Relaxed structures: Fm-3m SrF2(111) on C2/c Bi2Se3O10(100)

4 cells of SrF2(111) on 1 of Bi2Se3O10(100), with [1-21] along [010]; the film is strained by +4.9% and −1.7% in the plane and −1.2% along its normal. The learned potential PET-MAD placed the film on the substrate, for up to three pairs of terminations. DFT then relaxed up to 6 Å on each side of the interface, with the rest of the substrate held and the rest of the film rigid, and the same atoms of each slab alone.

The interface (12 Bi, 48 F, 60 O, 18 Se and 24 Sr atoms), relaxed in r2SCAN+rVV10:
162
Lattice="7.4169 0 0 0 8.0286 0 0 0 56" pbc="T T F"
O 2.731 4.581 6.908
O 4.825 6.294 7.431
Se 4.048 4.921 7.764
O 5.055 3.587 7.979
O 6.053 1.399 9.196
Se 0.421 3.93 9.319
O 3.583 4.991 9.444
Se 6.616 7.856 9.36
O 0.79 5.569 9.575
Bi 4.644 2.897 10.16
O 1.562 3.025 10.2
Bi 2.533 6.809 10.262
O 5.446 7.113 10.372
O 6.557 3.883 10.534
O 0.48 0.028 10.565
O 2.877 0.779 11.828
O 4.517 4.747 12.007
O 5.398 1.629 12.076
Bi 0.954 1.98 12.147
O 2.052 5.735 12.051
Bi 6.289 6.097 12.213
O 2.705 3.248 12.828
Se 4.204 0.907 13.016
O 4.59 7.267 13.017
Se 3.153 4.854 13.065
O 0.087 3.872 13.485
O 7.329 7.886 13.485
O 1.726 1.313 14.599
O 5.691 5.327 14.599
Se 6.581 3.958 14.858
Se 0.836 7.972 14.858
O 5.691 2.588 15.117
O 1.726 6.603 15.117
O 7.329 0.029 16.23
O 0.087 4.043 16.23
Se 3.155 2.959 16.646
Se 4.262 6.973 16.646
O 4.645 0.603 16.703
O 2.772 4.617 16.703
Bi 6.337 1.843 17.511
Bi 1.079 5.857 17.511
O 1.956 2.198 17.607
O 5.461 6.212 17.607
O 4.435 3.033 17.861
O 2.982 7.047 17.861
O 6.691 3.907 19.122
O 0.726 7.921 19.122
O 5.665 0.728 19.376
O 1.752 4.742 19.376
Bi 2.629 1.083 19.471
Bi 4.788 5.097 19.471
O 0.937 2.323 20.28
Se 0.554 3.981 20.336
O 6.48 6.337 20.28
Se 6.863 7.996 20.336
O 3.621 2.897 20.752
O 3.796 6.911 20.752
O 1.982 0.337 21.866
O 5.434 4.352 21.866
Se 4.545 2.982 22.125
Se 2.872 6.997 22.125
O 5.434 1.613 22.384
O 1.982 5.627 22.384
O 3.621 3.068 23.497
O 3.796 7.082 23.497
Se 0.615 2.102 23.895
Se 6.991 6.06 23.907
O 6.541 7.701 23.925
O 0.988 3.73 24.229
Bi 4.861 0.814 24.806
Bi 2.787 4.973 24.837
O 5.771 5.277 24.816
O 1.643 1.233 24.924
O 6.585 2.238 24.875
O 0.83 6.15 25.147
O 4.632 3.035 26.402
Bi 6.613 4.024 26.516
O 3.325 6.828 26.477
O 5.759 7.753 26.603
O 2.23 3.92 26.768
Bi 1.17 0.193 26.868
O 7.334 1.938 27.385
O 2.938 1.412 27.456
Se 4.608 6.988 27.64
Se 3.389 3.044 27.659
O 5.22 5.419 27.784
O 0.617 0.409 29.217
Se 7.244 1.897 29.158
O 5.617 1.947 29.308
O 0.69 3.27 29.383
F 3.546 3.778 31.035
F 3.565 7.683 30.975
F 7.28 5.762 31.117
F 7.275 1.713 31.197
Sr 4.697 1.723 31.8
Sr 4.851 5.728 31.822
Sr 1.152 7.686 31.811
Sr 1.147 3.817 31.858
F 2.329 1.717 32.618
F 6.054 3.698 32.628
F 6.035 7.776 32.622
F 2.405 5.757 32.675
F 4.737 1.721 34.287
F 1.066 3.736 34.312
F 4.786 5.731 34.281
F 1.059 7.735 34.281
Sr 2.306 1.717 35.105
Sr 6.018 3.719 35.096
Sr 2.319 5.738 35.125
Sr 6.022 7.747 35.088
F 7.273 1.718 35.91
F 3.564 3.725 35.91
F 7.273 5.732 35.91
F 3.564 7.74 35.91
F 2.29 1.72 37.583
F 5.999 3.728 37.583
F 2.29 5.735 37.583
F 5.999 7.742 37.583
Sr 7.253 1.72 38.394
Sr 3.545 3.727 38.394
Sr 7.253 5.734 38.394
Sr 3.545 7.741 38.394
F 4.801 1.718 39.205
F 1.092 3.725 39.205
F 4.801 5.732 39.205
F 1.092 7.74 39.205
F 7.235 1.72 40.878
F 3.526 3.728 40.878
F 7.235 5.735 40.878
F 3.526 7.742 40.878
Sr 4.781 1.72 41.689
Sr 1.073 3.727 41.689
Sr 4.781 5.734 41.689
Sr 1.073 7.741 41.689
F 2.328 1.718 42.499
F 6.037 3.725 42.499
F 2.328 5.732 42.499
F 6.037 7.74 42.499
F 4.762 1.72 44.172
F 1.054 3.728 44.172
F 4.762 5.735 44.172
F 1.054 7.742 44.172
Sr 2.31 1.72 44.984
Sr 6.019 3.727 44.984
Sr 2.31 5.734 44.984
Sr 6.019 7.742 44.984
F 7.269 1.719 45.802
F 3.561 3.726 45.802
F 7.269 5.733 45.802
F 3.561 7.74 45.802
F 2.264 1.717 47.447
F 5.972 3.724 47.447
F 2.264 5.732 47.447
F 5.972 7.739 47.447
Sr 7.229 1.716 48.259
Sr 3.521 3.723 48.259
Sr 7.229 5.731 48.259
Sr 3.521 7.738 48.259
F 4.743 1.716 49.047
F 1.034 3.723 49.047
F 4.743 5.73 49.047
F 1.034 7.737 49.047

The strained slab of Fm-3m SrF2(111) alone (48 F and 24 Sr atoms), relaxed in r2SCAN+rVV10:
72
Lattice="7.4169 0 0 0 8.0286 0 0 0 32" pbc="T T F"
F 7.288 1.693 6.993
F 3.575 3.7 6.991
F 7.285 5.706 6.995
F 3.578 7.715 6.992
Sr 4.798 1.695 7.784
Sr 1.09 3.7 7.781
Sr 4.796 5.708 7.782
Sr 1.089 7.716 7.783
F 2.35 1.693 8.598
F 6.055 3.698 8.595
F 2.35 5.709 8.597
F 6.057 7.717 8.597
F 4.763 1.697 10.241
F 1.054 3.704 10.239
F 4.762 5.711 10.239
F 1.055 7.718 10.24
Sr 2.307 1.697 11.06
Sr 6.014 3.704 11.06
Sr 2.307 5.711 11.059
Sr 6.016 7.719 11.06
F 7.269 1.698 11.872
F 3.56 3.705 11.872
F 7.269 5.712 11.872
F 3.56 7.719 11.872
F 2.286 1.7 13.545
F 5.995 3.707 13.545
F 2.286 5.714 13.545
F 5.995 7.721 13.545
Sr 7.249 1.7 14.356
Sr 3.541 3.707 14.356
Sr 7.249 5.714 14.356
Sr 3.541 7.721 14.356
F 4.796 1.698 15.167
F 1.088 3.705 15.167
F 4.796 5.712 15.167
F 1.088 7.719 15.167
F 7.231 1.7 16.84
F 3.522 3.707 16.84
F 7.231 5.714 16.84
F 3.522 7.721 16.84
Sr 4.777 1.7 17.651
Sr 1.068 3.707 17.651
Sr 4.777 5.714 17.651
Sr 1.068 7.721 17.651
F 2.324 1.698 18.462
F 6.033 3.705 18.462
F 2.324 5.712 18.462
F 6.033 7.719 18.462
F 4.758 1.7 20.134
F 1.05 3.707 20.134
F 4.758 5.714 20.134
F 1.05 7.721 20.134
Sr 2.306 1.7 20.947
Sr 6.015 3.707 20.947
Sr 2.306 5.714 20.947
Sr 6.015 7.721 20.947
F 7.265 1.698 21.764
F 3.557 3.705 21.764
F 7.265 5.713 21.764
F 3.557 7.72 21.764
F 2.26 1.697 23.409
F 5.968 3.704 23.409
F 2.26 5.711 23.409
F 5.968 7.718 23.409
Sr 7.225 1.696 24.221
Sr 3.517 3.703 24.221
Sr 7.225 5.71 24.221
Sr 3.517 7.717 24.221
F 4.739 1.695 25.009
F 1.03 3.702 25.009
F 4.739 5.71 25.009
F 1.03 7.717 25.009
